Relaxed structures: Fd-3m TiW(111) [bcc (111)] on C2/c CaGa4O7(20-1)

4 cells of TiW(111) on 1 of CaGa4O7(20-1), with [10-1] along [112]; the film is strained by +1.7% and −4.0% in the plane and +1.4% along its normal. The learned potential PET-MAD placed the film on the substrate, for up to three pairs of terminations. DFT then relaxed up to 6 Å on each side of the interface, with the rest of the substrate held and the rest of the film rigid, and the same atoms of each slab alone.

The interface (8 Ca, 32 Ga, 56 O, 32 Ti and 32 W atoms), relaxed in r2SCAN+rVV10:
160
Lattice="8.7373 0 0 3.9803 7.7781 0 0 0 48" pbc="T T F"
O 6.101 6.175 7.23
Ga 5.01 7.259 8.16
Ga 7.327 5.466 8.254
O 1.759 1.065 8.558
O 3.518 6.624 8.813
O 8.73 6.382 8.916
Ca 4.213 1.067 9.071
O 7.612 4.022 9.283
O 6.398 1.181 9.646
O 4.654 3.27 9.579
Ga 6.324 2.954 10.149
Ga 11.44 7.605 10.098
Ga 1.407 1.774 10.248
Ga 9.122 5.041 10.206
O 10.174 3.579 10.452
O 3.013 1.187 10.949
O 8.843 0.708 11.097
O 10.704 6.246 11.148
Ca 3.535 4.3 11.17
O 8.194 5.685 11.709
O 6.593 3.268 11.945
O 5.104 5.804 12.111
Ga 6.691 4.994 12.552
Ga 9.568 6.567 12.598
Ga 4.606 7.477 12.582
Ga 3.527 1.27 12.67
O 5.104 0.454 13.067
O 3.704 3.01 13.215
O 2.007 0.548 13.499
Ca 6.734 1.923 13.764
O 11.938 7.701 13.764
O 10.111 5.505 14.029
O 7.184 5.096 14.312
O 8.788 2.699 14.505
Ga 8.817 4.474 14.922
Ga 1.27 1.45 14.962
Ga 3.963 3.342 14.992
Ga 11.509 6.366 14.951
O 3.992 5.117 15.408
O 5.595 2.72 15.601
O 2.668 2.311 15.885
O 0.842 0.115 16.15
Ca 6.045 5.893 16.15
O 10.772 7.268 16.414
O 9.075 4.848 16.698
O 7.672 7.367 16.891
Ga 8.195 0.341 17.337
Ga 3.135 1.245 17.348
Ga 9.265 6.585 17.307
Ga 6.046 2.779 17.378
O 7.639 1.997 17.794
O 6.236 4.516 17.987
O 4.538 2.096 18.271
O 1.751 1.471 18.535
Ca 9.265 3.471 18.535
O 3.905 7.053 18.8
O 9.715 6.644 19.084
O 2.582 4.247 19.277
Ga 1.322 0.136 19.723
Ga 3.802 2.998 19.734
Ga 11.348 6.022 19.693
Ga 6.494 4.89 19.763
O 6.523 6.665 20.18
O 8.127 4.268 20.373
O 5.199 3.859 20.656
O 3.373 1.663 20.921
Ca 8.576 7.441 20.921
O 9.265 1.126 21.088
O 11.604 6.38 21.447
O 6.203 1.087 21.715
Ga 7.844 0.338 21.996
Ga 1.916 1.965 22.016
Ga 5.678 2.768 22.075
Ga 8.554 4.349 22.176
O 10.219 3.645 22.52
O 8.655 6.084 22.798
O 7.117 3.485 23.052
Ca 3.036 5.224 23.42
O 2.39 0.923 23.453
O 4.507 3.14 23.49
O 8.353 0.132 23.728
O 5.165 5.706 24.178
Ga 3.61 1.843 24.478
Ga 6.113 4.174 24.506
Ga 8.728 6.431 24.605
Ga 5.245 7.55 24.581
O 4.816 0.512 24.939
O 10.466 6.085 25.205
Ca 6.975 0.905 25.252
O 7.656 5.085 25.391
O 3.266 2.641 26.097
O 6.01 3.039 26.07
Ga 8.866 3.884 26.552
Ga 6.411 7.755 26.722
Ti 11.097 5.744 27.021
Ti 4.634 1.586 27.107
Ti 6.279 5.187 27.067
O 11.911 7.595 27.082
O 4.275 5.147 27.18
Ti 8.986 1.423 27.382
Ti 2.406 2.875 27.881
Ti 6.713 2.907 28.087
Ti 8.546 6.705 28.175
Ti 4.418 6.749 28.407
W 6.743 0.33 28.933
W 4.431 4.159 29.085
W 8.836 4.22 29.102
W 2.488 0.383 29.195
W 4.593 1.624 29.953
W 8.954 1.641 30.011
W 6.581 5.473 30.025
W 10.91 5.535 29.984
Ti 6.692 2.898 30.931
Ti 2.37 2.951 30.893
Ti 8.702 6.838 30.905
Ti 4.31 6.803 31.044
Ti 6.811 0.337 31.81
Ti 4.47 4.221 31.849
Ti 8.821 4.243 31.818
Ti 2.463 0.354 31.878
W 4.593 1.637 32.779
W 8.962 1.637 32.779
W 6.583 5.527 32.779
W 10.952 5.527 32.779
W 2.346 2.935 33.702
W 6.714 2.935 33.702
W 4.336 6.824 33.702
W 8.704 6.824 33.702
Ti 2.477 0.344 34.632
Ti 6.846 0.344 34.632
Ti 4.467 4.233 34.632
Ti 8.836 4.233 34.632
Ti 4.591 1.637 35.561
Ti 8.96 1.637 35.561
Ti 6.582 5.526 35.561
Ti 10.95 5.526 35.561
W 2.355 2.94 36.478
W 6.724 2.94 36.478
W 4.345 6.829 36.478
W 8.714 6.829 36.478
W 2.49 0.35 37.392
W 6.859 0.35 37.392
W 4.481 4.239 37.392
W 8.849 4.239 37.392
Ti 4.612 1.649 38.301
Ti 8.981 1.649 38.301
Ti 6.602 5.538 38.301
Ti 10.971 5.538 38.301
Ti 2.367 2.944 39.381
Ti 6.736 2.944 39.381
Ti 4.357 6.833 39.381
Ti 8.726 6.833 39.381
W 2.501 0.352 40.089
W 6.87 0.352 40.089
W 4.491 4.241 40.089
W 8.86 4.241 40.089
W 4.624 1.651 40.811
W 8.993 1.651 40.811
W 6.614 5.54 40.811
W 10.983 5.54 40.811

The strained slab of Fd-3m TiW(111) [bcc (111)] alone (32 Ti and 32 W atoms), relaxed in r2SCAN+rVV10:
64
Lattice="8.7373 0 0 3.9803 7.7781 0 0 0 26.88" pbc="T T F"
Ti 4.148 1.865 6.645
Ti 8.879 1.393 6.675
Ti 6.552 5.15 6.684
Ti 10.595 5.492 6.677
Ti 6.62 2.764 7.648
Ti 4.307 6.7 7.593
Ti 8.572 6.927 7.586
Ti 2.163 2.973 7.699
W 6.844 0.266 8.419
W 2.4 0.358 8.417
W 4.425 4.201 8.409
W 8.721 4.284 8.393
W 4.511 1.649 9.314
W 8.908 1.587 9.33
W 6.54 5.501 9.327
W 10.875 5.551 9.329
Ti 6.679 2.924 10.295
Ti 2.277 2.966 10.303
Ti 4.315 6.787 10.286
Ti 8.649 6.844 10.284
Ti 6.813 0.338 11.181
Ti 2.435 0.36 11.181
Ti 4.428 4.218 11.182
Ti 8.786 4.248 11.174
W 4.565 1.648 12.13
W 8.934 1.648 12.13
W 6.555 5.537 12.13
W 10.924 5.537 12.13
W 2.317 2.945 13.053
W 6.686 2.945 13.053
W 4.307 6.834 13.053
W 8.676 6.834 13.053
Ti 2.448 0.354 13.983
Ti 6.817 0.354 13.983
Ti 4.439 4.243 13.983
Ti 8.807 4.243 13.983
Ti 4.563 1.647 14.912
Ti 8.931 1.647 14.912
Ti 6.553 5.536 14.912
Ti 10.922 5.536 14.912
W 2.327 2.951 15.829
W 6.695 2.951 15.829
W 4.317 6.84 15.829
W 8.685 6.84 15.829
W 2.462 0.36 16.744
W 6.831 0.36 16.744
W 4.452 4.249 16.744
W 8.821 4.249 16.744
Ti 4.584 1.659 17.653
Ti 8.952 1.659 17.653
Ti 6.574 5.548 17.653
Ti 10.943 5.548 17.653
Ti 2.339 2.954 18.732
Ti 6.707 2.954 18.732
Ti 4.329 6.843 18.732
Ti 8.698 6.843 18.732
W 2.473 0.362 19.44
W 6.841 0.362 19.44
W 4.463 4.251 19.44
W 8.832 4.251 19.44
W 4.596 1.661 20.163
W 8.964 1.661 20.163
W 6.586 5.55 20.163
W 10.954 5.55 20.163

The interface (8 Ca, 32 Ga, 56 O, 32 Ti and 32 W atoms), relaxed in r2SCAN+rVV10:
160
Lattice="8.7373 0 0 3.9803 7.7781 0 0 0 48" pbc="T T F"
O 6.101 6.175 6.891
Ga 5.01 7.259 7.82
Ga 7.327 5.466 7.915
O 1.759 1.065 8.218
O 3.518 6.624 8.473
O 8.73 6.382 8.577
Ca 4.213 1.067 8.731
O 7.612 4.022 8.943
O 4.654 3.27 9.239
O 6.398 1.181 9.306
Ga 6.324 2.954 9.809
Ga 11.44 7.605 9.758
Ga 1.407 1.774 9.908
Ga 9.122 5.041 9.867
O 10.174 3.579 10.112
O 3.013 1.187 10.609
O 8.843 0.708 10.757
Ca 3.535 4.3 10.831
O 10.704 6.246 10.808
O 8.194 5.685 11.369
O 6.593 3.268 11.605
O 5.104 5.804 11.771
Ga 6.691 4.994 12.213
Ga 4.606 7.477 12.242
Ga 3.527 1.27 12.331
Ga 9.568 6.567 12.259
O 5.104 0.454 12.727
O 3.704 3.01 12.876
O 2.007 0.548 13.16
Ca 6.734 1.923 13.424
O 11.938 7.701 13.424
O 10.111 5.505 13.689
O 7.184 5.096 13.973
O 8.788 2.699 14.166
Ga 1.27 1.45 14.623
Ga 8.817 4.474 14.582
Ga 11.509 6.366 14.612
Ga 3.963 3.342 14.652
O 3.992 5.117 15.069
O 5.595 2.72 15.262
O 2.668 2.311 15.545
O 0.842 0.115 15.81
Ca 6.045 5.893 15.81
O 10.772 7.268 16.075
O 9.075 4.848 16.358
O 7.672 7.367 16.552
Ga 8.195 0.341 16.997
Ga 3.135 1.245 17.009
Ga 6.046 2.779 17.038
Ga 9.265 6.585 16.968
O 7.639 1.997 17.454
O 6.236 4.516 17.648
O 4.538 2.096 17.931
O 1.751 1.471 18.196
Ca 9.265 3.471 18.196
O 3.905 7.053 18.46
O 9.715 6.644 18.744
O 2.582 4.247 18.937
Ga 1.322 0.136 19.383
Ga 3.802 2.998 19.394
Ga 6.494 4.89 19.424
Ga 11.348 6.022 19.354
O 6.523 6.665 19.84
O 8.127 4.268 20.033
O 5.199 3.859 20.317
O 3.373 1.663 20.581
Ca 8.576 7.441 20.581
O 9.268 1.089 20.762
O 11.636 6.368 21.114
O 6.215 1.19 21.269
Ga 7.778 0.348 21.625
Ga 1.935 1.913 21.678
Ga 5.665 2.836 21.804
Ga 8.533 4.29 21.846
O 10.139 3.521 22.26
O 8.936 6.017 22.36
O 7.051 3.606 22.84
O 2.433 0.737 23.035
O 4.271 3.098 22.952
Ca 2.969 5.063 23.098
O 8.271 0.234 23.373
O 5.08 5.635 23.77
Ga 5.169 7.436 23.898
Ga 3.728 1.698 23.984
Ga 9.049 6.539 24.102
O 5.094 0.573 24.212
Ga 6.307 4.448 24.407
O 7.722 5.554 24.91
Ca 7.084 1.093 25.063
O 10.609 6.254 25.113
O 3.113 2.62 25.43
O 1.575 0.119 25.621
O 8.78 2.489 25.59
O 5.967 3.364 25.933
Ga 1.663 1.914 26.433
Ga 7.977 5.823 26.756
Ti 4.238 2.837 27.037
Ti 10.616 6.368 27.04
Ti 8.186 3.074 27.231
Ti 5.682 7.017 27.29
W 6.085 4.326 28.179
W 4.157 0.304 28.314
W 8.373 0.332 28.42
W 10.456 4.153 28.382
W 1.901 1.626 29.083
W 6.224 1.648 29.064
W 3.903 5.441 29.07
W 8.242 5.483 29.219
Ti 4.057 2.857 29.971
Ti 10.393 6.788 29.963
Ti 8.296 2.95 30.056
Ti 5.986 6.835 30.061
Ti 4.165 0.331 30.969
Ti 8.504 0.341 30.974
Ti 6.089 4.245 31.007
Ti 10.529 4.214 30.957
W 1.911 1.624 31.902
W 6.26 1.647 31.91
W 3.891 5.522 31.906
W 8.269 5.516 31.914
W 4.021 2.927 32.83
W 8.39 2.927 32.83
W 6.011 6.816 32.83
W 10.38 6.816 32.83
Ti 4.152 0.336 33.76
Ti 8.521 0.336 33.76
Ti 6.143 4.225 33.76
Ti 10.511 4.225 33.76
Ti 1.898 1.629 34.69
Ti 6.267 1.629 34.69
Ti 3.888 5.518 34.69
Ti 8.257 5.518 34.69
W 4.02 2.926 35.619
W 8.389 2.926 35.619
W 6.01 6.815 35.619
W 10.379 6.815 35.619
W 4.158 0.338 36.532
W 8.526 0.338 36.532
W 6.148 4.227 36.532
W 10.517 4.227 36.532
Ti 1.912 1.637 37.444
Ti 6.281 1.637 37.444
Ti 3.902 5.526 37.444
Ti 8.271 5.526 37.444
Ti 4.04 2.939 38.397
Ti 8.409 2.939 38.397
Ti 6.03 6.828 38.397
Ti 10.399 6.828 38.397
W 4.181 0.347 39.388
W 8.55 0.347 39.388
W 6.171 4.236 39.388
W 10.54 4.236 39.388
W 1.956 1.656 40.098
W 6.325 1.656 40.098
W 3.946 5.545 40.098
W 8.315 5.545 40.098
Ti 4.08 2.96 41.112
Ti 8.448 2.96 41.112
Ti 6.07 6.849 41.112
Ti 10.438 6.849 41.112

The strained slab of Fd-3m TiW(111) [bcc (111)] alone (32 Ti and 32 W atoms), relaxed in r2SCAN+rVV10:
64
Lattice="8.7373 0 0 3.9803 7.7781 0 0 0 26.88" pbc="T T F"
Ti 8.385 2.85 6.542
Ti 4.013 2.855 6.542
Ti 6.004 6.739 6.542
Ti 10.371 6.743 6.542
W 4.147 0.263 7.567
W 8.516 0.263 7.566
W 6.137 4.152 7.566
W 10.506 4.152 7.566
W 1.911 1.567 8.263
W 6.279 1.567 8.263
W 3.901 5.456 8.262
W 8.27 5.456 8.263
Ti 4.035 2.868 9.239
Ti 8.405 2.867 9.239
Ti 6.026 6.756 9.239
Ti 10.394 6.757 9.239
Ti 4.181 0.285 10.202
Ti 8.55 0.285 10.202
Ti 6.172 4.174 10.202
Ti 10.54 4.175 10.202
W 1.936 1.584 11.121
W 6.305 1.584 11.121
W 3.926 5.473 11.12
W 8.295 5.473 11.121
W 4.059 2.883 12.046
W 8.427 2.883 12.046
W 6.049 6.772 12.046
W 10.418 6.772 12.046
Ti 4.19 0.292 12.976
Ti 8.559 0.292 12.976
Ti 6.18 4.181 12.976
Ti 10.549 4.181 12.976
Ti 1.936 1.585 13.906
Ti 6.304 1.585 13.906
Ti 3.926 5.473 13.906
Ti 8.294 5.473 13.906
W 4.057 2.882 14.835
W 8.426 2.882 14.835
W 6.047 6.771 14.835
W 10.416 6.771 14.835
W 4.195 0.294 15.748
W 8.564 0.294 15.748
W 6.185 4.183 15.748
W 10.554 4.183 15.748
Ti 1.95 1.593 16.66
Ti 6.318 1.593 16.66
Ti 3.94 5.482 16.66
Ti 8.309 5.482 16.66
Ti 4.077 2.894 17.613
Ti 8.446 2.894 17.613
Ti 6.067 6.783 17.613
Ti 10.436 6.783 17.613
W 4.218 0.303 18.605
W 8.587 0.303 18.605
W 6.209 4.192 18.605
W 10.577 4.192 18.605
W 1.994 1.611 19.314
W 6.362 1.611 19.314
W 3.984 5.5 19.314
W 8.352 5.5 19.314
Ti 4.117 2.916 20.328
Ti 8.486 2.916 20.328
Ti 6.107 6.804 20.328
Ti 10.476 6.804 20.328
